Relaxed structures: amorphous Sn51In30W19 oxide

A learned potential made each cell by melting and quenching, and DFT then relaxed it at 0 K.

A cell of the glass, with its volume free (In10O67Sn17W6), relaxed in r2SCAN+rVV10:
100
Lattice="10.8302 0 0 0 10.8302 0 0 0 10.8302" pbc="T T T"
O 8.308 8.993 0.084
O 3.509 2.67 0.263
Sn 2.262 1.101 0.485
O 6.297 3.813 0.544
Sn 3.272 4.629 0.586
O 6.881 6.813 0.598
O 10.623 8.147 0.59
In 7.355 0.139 0.665
O 3.541 10.536 0.651
W 10.08 2.012 1.033
O 9.466 5.749 1.1
O 4.008 6.394 1.146
O 0.327 0.432 1.218
Sn 8.832 7.684 1.649
O 5.654 1.324 1.762
O 1.611 6.019 1.793
O 1.891 8.825 1.769
O 8.612 1.533 1.904
O 0.017 3.322 2.034
O 6.496 9.783 2.182
Sn 4.632 10.479 2.24
Sn 5.689 6.722 2.33
O 4.415 8.427 2.318
Sn 5.731 3.187 2.353
W 2.765 7.435 2.428
O 2.506 1.691 2.533
O 3.912 4.047 2.581
O 9.105 9.458 2.761
O 6.642 5.01 2.887
Sn 10.688 5.169 3.034
O 10.154 7.096 3.234
O 7.33 7.499 3.231
In 0.256 9.017 3.262
O 4.073 6.466 3.683
Sn 7.384 9.451 3.936
O 0.996 10.804 3.878
O 3.727 10.723 4.015
O 9.204 4.316 4.112
O 2.007 7.814 4.067
W 2.075 1.319 4.244
O 6.101 2.971 4.31
O 7.333 0.486 4.426
O 1.364 5.196 4.424
Sn 3.515 4.753 4.618
O 0.758 2.462 4.654
Sn 7.297 4.669 4.835
O 3.373 2.751 5.096
O 5.564 8.841 5.148
O 0.225 8.976 5.502
O 5.513 5.354 5.58
O 8.286 8.821 5.693
Sn 6.635 1.672 5.786
In 9.943 2.744 5.801
Sn 3.861 9.775 5.847
O 9.733 0.511 5.898
In 1.404 6.858 5.941
O 2.458 0.533 6.1
O 7.932 3.154 6.094
O 7.914 6.066 6.319
O 5.058 0.619 6.416
O 3.018 5.591 6.418
W 9.742 9.678 6.46
In 6.504 7.684 6.579
O 10.196 4.628 6.678
O 2.542 8.438 6.765
Sn 3.541 2.012 7.095
O 10.331 7.176 7.06
O 5.181 3.174 7.426
O 7.419 0.961 7.542
W 9.279 5.847 7.627
O 2.131 3.216 7.729
In 4.667 5.234 7.668
O 4.231 9.57 7.88
O 10.175 2.337 7.958
O 7.054 9.181 8.027
O 10.066 9.644 8.2
O 5.721 6.905 8.326
Sn 5.799 10.786 8.534
O 7.79 4.123 8.707
W 2.654 8.768 8.827
O 4.146 1.18 8.882
Sn 8.401 2.176 8.897
O 1.435 7.413 8.908
Sn 0.69 3.493 8.975
O 10.356 5.168 9.109
O 8.369 6.728 9.074
O 1.674 10.131 9.595
In 5.185 2.875 9.735
O 4.335 4.776 9.675
Sn 6.816 8.055 9.727
O 6.725 1.471 9.895
O 3.72 8.163 10.019
O 9.199 0.733 10.298
O 5.896 9.79 10.31
In 10.396 9.851 10.277
O 0.793 2.074 10.381
O 1.591 4.703 10.384
O 9.317 3.188 10.619
In 0.45 6.408 10.594
In 7.93 4.947 10.65

A cell of the glass, with its volume free (In10O67Sn17W6), relaxed in r2SCAN+rVV10:
100
Lattice="10.8377 0 0 0 10.8377 0 0 0 10.8377" pbc="T T T"
In 2.785 3.85 0.067
O 8.876 6.456 0.131
In 4.417 7.618 0.186
Sn 7.702 7.983 0.164
Sn 8.699 3.345 0.386
Sn 10.792 6.153 0.468
O 3.623 10.127 0.537
O 0.768 7.991 0.555
O 6.843 3.965 0.694
W 5.27 0.082 0.841
O 9.795 1.688 0.76
O 6.156 6.743 0.838
O 7.253 0.253 1.032
O 4.238 5.074 0.971
O 9.143 9.354 1.011
O 0.858 10.534 0.972
Sn 0.958 1.649 1.168
O 1.444 5.054 1.194
O 2.73 2.437 1.628
W 5.952 5.087 1.938
O 3.246 7.741 1.906
O 5.006 1.387 2.007
O 9.469 3.935 2.24
Sn 0.064 8.88 2.166
O 5.352 9.686 2.385
O 10.422 6.839 2.543
In 2.791 5.779 2.594
O 7.632 8.367 2.746
Sn 8.094 10.356 2.708
O 7.439 5.642 2.79
O 5.521 3.646 3.031
O 0.343 1.872 3.126
O 8.318 1.572 3.249
Sn 3.555 9.307 3.162
O 4.854 6.021 3.31
Sn 3.839 2.23 3.405
O 9.979 10.153 3.421
O 1.565 9.088 3.553
O 2.908 0.422 3.65
Sn 9.238 5.734 3.713
W 9.598 2.673 3.841
O 2.671 3.797 3.881
O 10.712 4.443 4.398
O 7.115 10.241 4.524
In 0.887 0.058 4.584
O 8.348 3.955 4.599
O 2.389 6.304 4.613
Sn 6.834 8.152 4.552
O 4.732 8.277 4.627
O 5.287 1.943 4.845
In 6.361 3.779 5.127
O 8.566 7.041 5.077
Sn 4.308 6.407 5.287
O 10.048 1.812 5.383
Sn 1.57 4.618 5.393
O 6.309 6.074 5.656
Sn 6.286 0.571 5.889
O 4.464 4.364 5.85
O 4.425 10.549 5.932
O 10.829 9.485 6.007
O 1.889 0.502 6.415
O 7.172 2.323 6.627
O 2.444 8.529 6.586
O 6.787 8.48 6.578
O 2.259 3.465 6.847
O 0.72 5.817 6.857
O 8.658 10.605 6.94
Sn 7.664 6.672 7.141
O 3.545 6.177 7.179
W 3.211 10.047 7.159
In 9.097 1.775 7.424
W 9.994 9.441 7.543
O 8.524 4.955 7.566
O 9.344 7.752 7.558
W 3.97 4.165 7.703
O 10.667 3.037 7.757
O 6.261 0.265 7.868
In 1.518 1.781 8.136
O 4.018 2.37 8.114
Sn 1.903 7.073 8.07
O 4.439 9.163 8.19
O 5.68 4.285 8.32
Sn 10.336 4.905 8.3
Sn 6.416 9.204 8.482
O 0.68 8.818 8.559
O 10.407 0.313 8.665
In 6.183 2.244 8.719
O 2.593 0.014 8.763
O 6.806 7.244 8.928
O 2.991 4.832 9.114
O 0.581 6.202 9.347
O 8.3 9.387 9.345
O 8.147 2.147 9.522
O 2.908 7.722 9.686
O 5.345 1.153 10.239
O 1.492 2.364 10.171
O 10.097 4.341 10.291
In 1.85 9.492 10.266
In 9.015 0.197 10.381
O 5.967 9.147 10.579

A cell of the glass, with its volume free (In10O70Sn17W7), relaxed in r2SCAN+rVV10:
104
Lattice="11.2552 0 0 0 11.2552 0 0 0 11.2552" pbc="T T T"
O 0.915 7.206 0.001
O 8.158 3.163 0.101
O 2.43 4.325 0.056
O 5.214 3.388 0.151
O 1.085 0.271 0.3
O 6.986 7.954 0.512
O 6.343 1.027 0.601
O 4.011 0.547 0.883
In 0.504 5.167 0.894
Sn 2.649 7.696 0.959
Sn 5.588 6.657 1.124
O 9.494 8.152 1.131
Sn 7.963 9.518 1.268
O 8.878 0.148 1.446
O 2.084 2.328 1.647
Sn 3.669 3.692 1.608
Sn 2.284 0.117 1.882
O 4.392 8.237 1.933
O 6.192 10.155 2
O 4.794 5.179 2.135
O 2.093 6.114 2.054
W 5.555 0.569 2.239
O 2.193 9.304 2.16
O 11.016 4.18 2.595
O 4.689 2.342 2.888
O 6.471 6.851 2.989
O 10.925 10.312 3.046
O 4.077 10.943 3.145
O 6.989 1.122 3.22
In 10.186 8.164 3.156
O 8.349 9.381 3.327
Sn 9.197 0.053 3.418
In 0.739 2.586 3.573
O 1.583 0.711 3.712
O 2.824 4.031 3.691
O 8.869 6.523 3.729
W 3.877 8.962 3.696
O 0.19 6.555 3.754
O 9.884 1.86 3.854
Sn 2.061 5.894 4.1
Sn 10.136 5.012 4.247
O 3.49 7.262 4.178
O 8.171 4.32 4.401
W 7.065 5.983 4.399
O 5.441 9.1 4.458
Sn 4.468 3.193 4.762
O 5.612 4.924 4.838
O 2.58 9.621 4.848
Sn 0.747 10.42 4.781
In 7.991 2.292 4.866
O 10.822 8.832 5.074
O 8.339 0.008 5.24
O 0.181 3.69 5.262
In 7.337 9.443 5.433
O 6.009 2.278 5.607
O 7.102 7.233 5.652
O 3.023 2.449 5.902
O 1.84 5.902 6.044
O 10.083 5.656 6.166
O 0.281 0.191 6.435
In 10.38 7.595 6.629
O 5.803 10.518 6.624
O 8.455 2.204 6.896
O 8.759 8.893 7.036
Sn 0.564 4.756 7.051
In 6.639 1.367 7.42
O 4.174 8.447 7.537
O 2.789 10.946 7.475
In 10.201 1.497 7.649
O 0.665 8.637 7.614
Sn 2.848 2.068 7.831
W 4.449 10.113 7.787
O 4.678 1.225 8.069
O 10.67 3.543 8.164
O 2.194 3.989 8.162
Sn 0.944 10.547 8.227
O 7.622 10.905 8.267
O 11.208 6.314 8.359
O 1.043 1.31 8.716
O 10.221 10.639 8.653
W 8.661 9.572 8.806
O 5.251 4.512 9.005
O 7.948 4.452 9.073
O 2.338 6.817 9.052
O 7.723 8.04 9.294
W 0.812 7.682 9.363
O 4.907 10.259 9.523
O 6.704 2.048 9.552
In 3.352 5.12 9.605
O 9.586 1.695 9.703
O 10.129 8.229 9.698
O 1.563 9.366 9.76
O 3.165 2.159 9.893
Sn 9.645 3.753 9.926
W 6.523 3.965 10.186
In 4.883 1.027 10.263
O 8.145 10.338 10.617
Sn 1.421 2.078 10.838
Sn 8.651 7.061 10.815
Sn 8.214 1.157 11.031
O 9.893 5.528 10.973
O 4.031 6.767 11.044
O 11.251 3.378 11.081
O 6.911 5.556 11.179

A cell of the glass, with its volume free (In10O67Sn17W6), relaxed in r2SCAN+rVV10:
100
Lattice="10.9219 0 0 0 10.9219 0 0 0 10.9219" pbc="T T T"
W 1.914 5.63 0.039
O 6.677 1.616 0.21
O 9.524 7.256 0.179
O 5.039 3.926 0.302
In 10.634 2.665 0.516
O 2.519 10.057 0.512
O 5.41 9.839 0.682
O 10.792 4.85 0.821
O 1.374 7.141 0.806
O 3.812 1.742 0.937
O 7.964 9.298 0.956
O 0.925 1.037 1.083
O 2.325 4.282 1.161
O 10.894 9.426 1.192
O 9.117 1.264 1.333
O 7.913 4.126 1.861
O 3.634 8.119 1.948
Sn 7.382 2.087 2.014
Sn 4.094 3.49 2.037
Sn 9.354 8.239 1.953
Sn 2.676 0.646 2.13
O 5.795 5.78 2.401
W 5.662 9.896 2.457
Sn 1.684 8.307 2.579
In 10.513 0.47 2.73
O 6.944 0.16 2.763
O 10.666 2.931 2.841
Sn 10.735 4.991 2.911
O 8.145 6.9 2.884
O 10.849 7.126 2.903
O 5.711 2.682 3.031
W 7.374 5.306 3.131
O 1.496 10.252 3.142
O 4.222 10.719 3.14
O 2.805 2.346 3.304
O 5.945 8.424 3.414
O 9.472 9.621 3.541
O 3.759 4.775 3.584
In 4.418 6.883 3.665
O 8.113 2.121 3.909
O 9.147 4.845 4.123
O 2.433 7.354 4.121
O 1.023 4.804 4.437
O 6.596 4.684 4.701
O 10.395 0.691 4.807
Sn 2.659 3.689 4.879
Sn 6.49 2.497 4.997
In 9.759 2.858 5.028
O 0.355 8.738 5.439
W 9.869 9.855 5.434
In 1.38 6.648 5.739
O 4.745 6.626 5.725
O 8.84 8.172 5.798
O 5.773 0.874 5.915
O 4.749 3.287 5.921
O 2.243 2.278 6.253
O 7.961 3.079 6.328
O 8.401 10.605 6.308
O 3.193 10.659 6.55
O 2.333 4.872 6.591
Sn 5.565 5.038 6.648
O 10.484 6.135 6.554
O 7.29 6.082 6.849
O 5.888 8.935 6.838
Sn 4.001 1.462 7.018
O 10.647 2.814 7.009
O 2.456 7.857 7.022
W 8.91 6.843 7.054
O 10.898 10.418 7.144
Sn 6.702 10.608 7.419
Sn 4.469 7.816 7.583
Sn 1.932 9.673 7.668
Sn 1.61 3.554 7.94
O 4.479 5.835 8.125
Sn 10.55 1.137 8.286
Sn 8.229 3.386 8.309
O 6.29 3.938 8.429
O 5.369 0.905 8.455
O 8.533 1.412 8.531
O 9.12 5.207 8.483
O 8.992 7.829 8.509
O 3.394 2.716 8.594
O 3.537 9.132 8.885
O 1.524 0.257 9.063
O 7.396 9.93 9.154
O 1.32 5.176 9.314
O 0.49 2.626 9.414
O 0.887 8.708 9.524
O 5.567 7.656 9.601
In 5.505 5.468 9.921
O 10.172 0.086 10.065
In 4.895 2.135 10.085
In 7.547 8.092 10.151
O 8.889 3.422 10.341
Sn 9.157 5.405 10.514
In 8.119 0.227 10.596
W 0.858 10.112 10.576
O 7.302 6.026 10.708
O 3.557 6.246 10.65
In 4.009 8.496 10.794

A cell of the glass, with its volume free (In10O67Sn17W6), relaxed in r2SCAN+rVV10:
100
Lattice="10.9074 0 0 0 10.9074 0 0 0 10.9074" pbc="T T T"
O 5.658 10.359 0.042
W 6.563 1.248 0.149
O 9.172 4.964 0.108
Sn 2.257 8.336 0.099
O 10.166 2.419 0.215
In 4.635 6.28 0.262
O 2.559 3.176 0.432
In 0.045 0.466 0.508
O 4.978 1.732 0.923
O 6.714 6.029 0.977
O 4.005 8.141 1.044
O 7.556 2.428 1.131
O 1.054 9.607 1.097
W 3.078 1.589 1.409
O 1.195 7.04 1.384
In 1.647 4.998 1.495
Sn 9.12 3.524 1.655
O 3.769 5.095 1.684
O 9.084 7.162 1.794
O 1.272 1.382 1.948
O 9.649 10.335 1.939
Sn 10.658 8.351 1.984
In 5.236 9.49 2.023
O 6.992 0.018 2.223
O 10.84 4.121 2.326
O 3.56 10.867 2.309
O 3.492 2.583 2.882
O 6.531 8.08 3.036
O 8.102 4.534 3.149
W 8.469 0.213 3.242
O 9.337 1.896 3.156
Sn 7.867 6.606 3.303
In 0.689 2.652 3.639
Sn 4.081 4.533 3.564
O 1.993 4.445 3.677
O 4.351 6.596 3.698
O 0.267 8.393 3.884
O 4.561 9.272 4.102
In 3.105 0.021 4.38
O 5.532 3.334 4.413
O 8.887 9.809 4.357
O 1.271 0.969 4.698
O 7.454 0.994 4.706
In 7.538 3.142 4.738
W 5.278 7.663 4.791
O 6.611 6.354 4.903
O 9.044 7.09 4.882
O 2.254 6.756 4.976
W 1.137 8.024 5.459
O 2.238 9.398 5.469
O 0.147 3.46 5.588
O 3.811 4.759 5.554
O 6.617 9.124 5.608
O 4.507 0.882 5.673
Sn 1.778 4.768 5.74
O 0.254 6.15 6.066
Sn 8.567 8.765 6.138
O 2.52 2.802 6.196
Sn 6.243 0.075 6.338
Sn 4.529 2.917 6.29
O 8.201 4.184 6.412
O 4.633 7.427 6.469
Sn 0.87 1.732 6.622
Sn 9.273 5.833 6.585
O 10.553 8.947 6.625
O 10.012 0.93 6.733
O 6.51 2.053 6.839
O 5.51 4.388 7.342
O 1.701 7.821 7.412
O 1.903 0.18 7.541
O 8.294 7.308 7.45
O 7.826 10.181 7.558
O 2.397 5.095 7.786
Sn 7.09 3.523 8.122
In 4.566 6.147 8.111
O 5.245 10.406 8.095
Sn 0.847 9.479 8.314
O 3.888 2.22 8.362
O 10.245 5.39 8.39
In 9.07 0.715 8.506
O 0.977 2.725 8.612
Sn 3.527 0.279 8.787
O 8.827 2.798 8.766
Sn 1.145 6.391 8.781
O 7.423 5.265 9.122
Sn 2.764 3.617 9.355
In 6.65 9.264 9.366
O 2.654 9.482 9.384
O 10.686 10.743 9.467
O 6.317 2.249 9.609
Sn 10.402 3.736 9.582
O 5.866 7.27 9.604
O 4.414 4.722 9.724
O 0.429 8.014 9.746
O 2.913 6.825 9.817
O 7.89 0.169 10.199
O 1.089 4.876 10.242
O 8.292 7.972 10.197
W 7.865 6.283 10.533
O 2.851 0.797 10.62

A cell of the glass, with its volume free (In10O70Sn17W7), relaxed in r2SCAN+rVV10:
104
Lattice="11.1709 0 0 0 11.1709 0 0 0 11.1709" pbc="T T T"
O 2.143 6.877 0.017
O 9.06 5.155 0.238
Sn 7.592 6.615 0.336
O 4.157 5.126 0.601
O 2.279 0.914 0.724
In 4.01 7.297 0.79
Sn 9.486 10.665 0.908
O 4.79 2.631 0.983
O 6.025 7.693 1.338
O 6.755 5.048 1.449
O 10.907 7.08 1.352
In 0.57 2.384 1.479
O 3.971 9.449 1.514
O 7.629 11.087 1.509
O 9.641 2.851 1.555
O 1.937 3.952 1.59
W 2.474 10.45 1.606
O 1.133 9.305 1.662
O 10.909 0.394 2.021
Sn 8.699 4.475 2.246
Sn 3.77 3.795 2.293
O 8.266 6.798 2.326
O 9.556 9.062 2.357
In 6.06 9.641 2.404
O 5.159 0.41 2.602
O 3.198 7.091 2.822
W 10.03 7.372 2.934
Sn 7.081 1.225 3.055
In 6.151 6.417 3.123
O 7.366 3.232 3.182
O 10.098 5.45 3.255
O 2.46 11.005 3.311
O 4.973 4.724 3.548
O 0.402 2.511 3.579
O 3.157 2.508 3.695
O 0.66 7.72 3.842
O 5.747 8.229 3.941
Sn 10.699 0.78 4.001
O 7.005 10.666 4.12
O 8.8 1.268 4.257
O 2.127 5.106 4.319
W 2.266 6.86 4.34
Sn 4.048 0.82 4.363
O 5.709 2.032 4.523
O 7.237 5.394 4.635
O 9.39 7.58 4.788
O 10.113 10.195 4.885
W 6.28 3.813 4.962
In 1.639 3.157 5.194
O 3.539 7.43 5.525
O 4.475 10.462 5.484
Sn 8.315 10.792 5.612
O 0.425 1.111 5.749
Sn 5.297 8.733 5.828
O 1.679 9.861 5.801
In 11.072 8.635 5.958
O 2.867 1.438 6.09
O 7.462 3.113 6.08
O 5.024 4.147 6.17
O 1.109 6.906 6.157
O 7.338 9.136 6.247
Sn 8.146 7.134 6.391
O 0.066 3.63 6.574
O 6.094 6.918 6.617
W 1.589 0.129 6.837
In 9.25 3.607 6.803
O 8.901 0.939 7.001
O 2.374 4.247 7.041
O 8.716 5.495 7.234
O 9.61 8.227 7.378
Sn 2.178 6.347 7.715
O 0.097 10.372 7.693
O 4.849 8.889 7.848
In 4.132 3.793 8.001
O 2.954 10.798 8.049
O 0.86 1.381 8.351
O 4.031 5.887 8.445
Sn 0.821 3.4 8.486
O 2.315 8.191 8.547
Sn 10.064 0.64 8.615
Sn 5.655 7.107 8.627
O 9.797 2.876 8.715
O 7.637 7.643 8.665
O 1.038 5.358 9.044
O 8.736 10.269 8.959
W 9.187 8.553 9.25
W 3.544 9.488 9.237
O 5.25 2.889 9.418
O 2.646 3.174 9.591
O 10.672 7.496 9.578
O 6.376 5.785 10.054
O 4.658 8.14 10.123
O 4.395 10.874 10.13
In 3.827 1.643 10.51
O 9.749 1.022 10.62
O 2.246 9.573 10.648
Sn 9.361 3.15 10.706
O 0.257 3.363 10.688
O 10.473 9.643 10.681
O 7.454 2.827 10.931
In 1.974 4.841 10.904
O 8.319 8.341 10.94
Sn 5.882 3.991 11.026
Sn 0.683 8.189 11.068
